Relaxed crystal structures

Li2TiSiO5 (P4/nmm), relaxed in r2SCAN+rVV10:
{"group": "P4/nmm", "origin": 2, "cell": {"a": 6.418, "c": 4.36}, "sites": [["Li", "4d", 0, 0, 0], ["Ti", "2c", 0.25, 0.25, 0.4021], ["Si", "2b", 0.75, 0.25, 0.5], ["O", "2c", 0.25, 0.25, 0.7939], ["O", "8i", 0.25, 0.5448, 0.2808]]}

Ca2MgSi2O7 (P-421m), relaxed in r2SCAN+rVV10:
{"group": "P-42_1m", "cell": {"a": 7.796, "c": 4.963}, "sites": [["Ca", "4e", 0.1675, 0.6675, 0.4953], ["Mg", "2a", 0, 0, 0], ["Si", "4e", 0.3589, 0.8589, 0.069], ["O", "2c", 0, 0.5, 0.8137], ["O", "4e", 0.3584, 0.8584, 0.7465], ["O", "8f", 0.0818, 0.1843, 0.7798]]}

K2TiSi3O9 (P63/m), relaxed in r2SCAN+rVV10:
{"group": "P6_3/m", "cell": {"a": 6.735, "c": 9.942}, "sites": [["K", "4f", "1/3", "2/3", 0.054], ["Ti", "2b", 0, 0, 0], ["Si", "6h", 0.3759, 0.1235, 0.25], ["O", "6h", 0.4831, 0.4027, 0.25], ["O", "12i", 0.0131, 0.7696, 0.6123]]}

K6Si2O7 (P21/c), relaxed in r2SCAN+rVV10:
{"group": "P2_1/c", "cell": {"a": 6.394, "b": 8.835, "c": 10.771, "beta": 124.9}, "sites": [["K", "4e", 0.1023, 0.218, 0.2213], ["K", "4e", 0.2943, 0.5251, 0.0478], ["K", "4e", 0.472, 0.1491, 0.0852], ["Si", "4e", 0.1744, 0.6359, 0.6278], ["O", "2a", 0, 0, 0], ["O", "4e", 0.0054, 0.214, 0.434], ["O", "4e", 0.2371, 0.5814, 0.7897], ["O", "4e", 0.4316, 0.6582, 0.632]]}
